Relaxed structures from a DFT study of a free-standing (001) film of 6 cation layers cut from polar orthorhombic (Pca21) Hf0.5Zr0.5O2; polar axis c, Hf and Zr in alternate planes, with 2 HF taken up on each face per 26 Å² cell, faces named by its polarization as cut

They can include metastable forms, forms that only their symmetry keeps from distorting, and reference structures, such as a clean host or a free molecule. Many lattices were held, and may come from another functional. Learned potentials proposed many of the starting structures, and made any amorphous part.

A film (4 F, 4 H, 6 Hf, 24 O and 6 Zr atoms), relaxed in r2SCAN+rVV10:
44
Lattice="5.0381 0 0 -0.0016 5.2489 0 0 0 30.5" pbc="T T F"
H 1.583 0.943 7.029
H 3.417 3.582 7.015
O 2.212 0.34 7.443
O 2.789 2.985 7.436
F 0.249 2.399 7.931
F 4.79 5.004 7.936
Zr 3.568 1.405 8.712
Hf 1.448 4.027 8.714
O 2.282 2.443 9.847
O 2.721 5.06 9.866
O 4.788 1.183 10.376
O 0.209 3.812 10.361
Zr 1.056 2.241 11.507
Hf 3.963 4.866 11.511
O 2.53 3.629 12.445
O 2.502 0.985 12.452
O 0.01 0.826 12.907
O 5.022 3.47 12.903
Zr 3.573 2.213 13.843
Hf 1.448 4.837 13.838
O 2.782 0.59 14.976
O 2.212 3.22 14.95
O 4.732 2.11 15.547
O 0.262 4.74 15.523
Hf 3.969 0.494 16.659
Zr 1.054 3.118 16.655
O 2.504 1.86 17.595
O 2.529 4.504 17.591
O 5.02 4.346 18.047
O 0.012 1.701 18.054
Hf 1.446 0.463 18.987
Zr 3.576 3.089 18.991
O 2.731 1.516 20.137
O 2.266 4.146 20.122
O 0.205 0.271 20.634
O 4.801 2.888 20.652
Hf 3.969 1.304 21.785
Zr 1.049 3.926 21.788
F 2.274 0.326 22.565
F 2.768 2.93 22.567
O 0.27 2.346 23.064
O 4.73 4.991 23.057
H 0.899 1.75 23.485
H 4.101 4.388 23.471

A film (4 F, 4 H, 6 Hf, 24 O and 6 Zr atoms), relaxed in r2SCAN+rVV10:
44
Lattice="5.0381 0 0 -0.0016 5.2489 0 0 0 30.4" pbc="T T F"
H 1.59 0.929 6.997
H 3.424 3.568 6.983
O 2.219 0.327 7.411
O 2.795 2.972 7.405
F 0.256 2.388 7.901
F 4.797 4.992 7.905
Zr 3.574 1.392 8.681
Hf 1.455 4.014 8.683
O 2.287 2.43 9.816
O 2.729 5.046 9.835
O 4.791 1.175 10.348
O 0.218 3.805 10.332
Zr 1.063 2.232 11.478
Hf 3.969 4.857 11.482
O 2.508 0.976 12.423
O 2.536 3.62 12.417
O 0.016 0.817 12.878
O 5.028 3.462 12.874
Zr 3.579 2.204 13.816
Hf 1.453 4.828 13.811
O 2.784 0.584 14.949
O 2.219 3.213 14.924
O 4.738 2.1 15.521
O 0.265 4.73 15.495
Hf 3.971 0.483 16.633
Zr 1.062 3.108 16.628
O 2.509 1.851 17.573
O 2.533 4.497 17.568
O 0.016 1.688 18.025
O 5.026 4.335 18.018
Hf 1.442 0.453 18.971
Zr 3.587 3.078 18.961
O 2.728 1.511 20.122
O 2.269 4.127 20.088
O 0.211 0.25 20.618
O 4.817 2.868 20.614
Hf 3.963 1.313 21.762
Zr 1.087 3.895 21.754
F 2.286 0.301 22.539
O 2.805 2.938 22.623
O 0.303 2.303 23.019
F 4.72 4.951 22.994
H 3.393 3.568 23.064
H 1.002 1.771 23.417

A film (4 F, 4 H, 6 Hf, 24 O and 6 Zr atoms), relaxed in r2SCAN+rVV10:
44
Lattice="5.0381 0 0 -0.0016 5.2489 0 0 0 30.4" pbc="T T F"
H 1.581 0.933 6.997
H 3.413 3.572 6.984
O 2.21 0.331 7.412
O 2.784 2.976 7.406
F 0.245 2.393 7.903
F 4.788 4.998 7.907
Zr 3.565 1.397 8.683
Hf 1.445 4.019 8.685
O 2.276 2.434 9.818
O 2.72 5.051 9.837
O 4.781 1.181 10.35
O 0.209 3.811 10.335
Zr 1.053 2.237 11.481
Hf 3.959 4.863 11.485
O 2.499 0.981 12.427
O 2.526 3.626 12.42
O 0.006 0.822 12.881
O 5.018 3.466 12.877
Zr 3.57 2.209 13.819
Hf 1.443 4.833 13.814
O 2.211 3.22 14.927
O 2.774 0.59 14.954
O 4.73 2.103 15.523
O 0.256 4.734 15.499
Hf 3.962 0.489 16.636
Zr 1.053 3.112 16.631
O 2.501 1.858 17.576
O 2.525 4.5 17.574
O 0.008 1.695 18.029
O 5.018 4.338 18.021
Hf 1.436 0.456 18.96
Zr 3.582 3.084 18.981
O 2.727 1.504 20.109
O 2.269 4.147 20.111
O 0.189 0.257 20.601
O 4.796 2.872 20.641
Hf 3.931 1.278 21.756
Zr 1.056 3.941 21.77
F 2.764 2.915 22.547
O 2.232 0.334 22.63
F 0.279 2.303 23.005
O 4.703 4.957 23.016
H 1.636 0.964 23.059
H 4.008 4.421 23.416

A film (4 F, 4 H, 6 Hf, 24 O and 6 Zr atoms), relaxed in r2SCAN+rVV10:
44
Lattice="5.0381 0 0 -0.0016 5.2489 0 0 0 30.1" pbc="T T F"
H 1.596 0.934 7.031
H 3.43 3.573 7.018
O 2.225 0.332 7.445
O 2.8 2.977 7.438
F 0.261 2.393 7.932
F 4.803 4.997 7.936
Zr 3.58 1.397 8.715
Hf 1.46 4.019 8.717
O 2.293 2.435 9.851
O 2.734 5.052 9.869
O 4.798 1.179 10.381
O 0.223 3.808 10.365
Zr 1.069 2.235 11.512
Hf 3.975 4.861 11.516
O 2.515 0.98 12.458
O 2.542 3.624 12.451
O 0.022 0.82 12.911
O 5.034 3.464 12.908
Zr 3.586 2.208 13.85
Hf 1.458 4.832 13.845
O 2.784 0.593 14.985
O 2.232 3.222 14.959
O 0.266 4.726 15.525
O 4.75 2.095 15.55
Hf 3.974 0.482 16.664
Zr 1.071 3.106 16.659
O 2.517 1.854 17.609
O 2.539 4.498 17.606
O 5.034 4.329 18.046
O 0.021 1.685 18.054
Hf 1.439 0.448 18.999
Zr 3.605 3.075 19.004
O 2.728 1.506 20.147
O 2.287 4.135 20.131
O 0.201 0.227 20.636
O 4.824 2.844 20.656
Hf 3.926 1.267 21.782
Zr 1.113 3.89 21.785
O 2.809 2.912 22.649
O 2.253 0.298 22.65
F 0.307 2.223 23.015
F 4.717 4.883 23.006
H 1.68 0.958 23.07
H 3.371 3.572 23.082

A film (4 F, 4 H, 6 Hf, 24 O and 6 Zr atoms), relaxed in r2SCAN+rVV10:
44
Lattice="5.0381 0 0 -0.0016 5.2489 0 0 0 30.4" pbc="T T F"
H 3.526 3.559 7.012
F 2.205 0.377 7.434
H 0.88 1.757 7.363
O 2.828 3.025 7.408
O 0.292 2.388 7.8
F 4.807 5.025 7.889
Zr 3.612 1.433 8.672
Hf 1.447 4.013 8.664
O 2.305 2.46 9.812
O 2.73 5.078 9.809
O 4.797 1.194 10.335
O 0.211 3.808 10.302
Zr 1.074 2.244 11.464
Hf 3.964 4.869 11.451
O 2.514 0.988 12.406
O 2.54 3.634 12.399
O 5.033 3.47 12.849
O 0.02 0.823 12.855
Zr 3.587 2.214 13.795
Hf 1.456 4.838 13.79
O 2.786 0.595 14.929
O 2.228 3.224 14.903
O 4.749 2.101 15.495
O 0.266 4.73 15.47
Hf 3.977 0.487 16.609
Zr 1.068 3.112 16.605
O 2.516 1.855 17.55
O 2.538 4.501 17.544
O 0.023 1.692 18.001
O 5.032 4.338 17.994
Hf 1.448 0.456 18.947
Zr 3.593 3.081 18.936
O 2.733 1.516 20.098
O 2.277 4.131 20.064
O 0.215 0.249 20.591
O 4.825 2.867 20.588
Hf 3.969 1.313 21.736
Zr 1.093 3.895 21.728
F 2.291 0.301 22.512
O 2.812 2.938 22.598
O 0.309 2.303 22.993
H 3.4 3.569 23.037
F 4.725 4.951 22.967
H 1.008 1.768 23.388

A film (4 F, 4 H, 6 Hf, 24 O and 6 Zr atoms), relaxed in r2SCAN+rVV10:
44
Lattice="5.0381 0 0 -0.0016 5.2489 0 0 0 30.1" pbc="T T F"
H 0.858 1.746 7.012
H 4.205 4.36 7.025
F 2.206 0.434 7.087
F 2.831 3.093 7.078
O 0.296 2.406 7.444
O 4.777 5.019 7.446
Zr 3.639 1.428 8.31
Hf 1.413 4.05 8.313
O 2.309 2.473 9.437
O 2.728 5.09 9.459
O 4.812 1.189 9.967
O 0.219 3.818 9.951
Zr 1.094 2.247 11.094
Hf 3.965 4.873 11.098
O 2.547 3.637 12.044
O 2.524 0.993 12.052
O 0.029 0.824 12.492
O 0.005 3.468 12.489
Zr 3.599 2.217 13.441
Hf 1.461 4.84 13.436
O 2.236 3.225 14.548
O 2.796 0.595 14.575
O 4.759 2.102 15.142
O 0.274 4.732 15.117
Hf 3.986 0.491 16.257
Zr 1.075 3.116 16.252
O 2.524 1.859 17.195
O 2.548 4.503 17.192
O 0.003 4.344 17.645
O 0.031 1.699 17.652
Hf 1.465 0.462 18.588
Zr 3.596 3.088 18.593
O 2.751 1.515 19.739
O 2.286 4.144 19.723
O 0.226 0.272 20.237
O 4.82 2.889 20.255
Hf 3.989 1.304 21.388
Zr 1.069 3.927 21.39
F 2.294 0.326 22.171
F 2.788 2.931 22.173
O 0.289 2.348 22.667
O 4.751 4.992 22.661
H 0.919 1.751 23.088
H 4.122 4.39 23.075
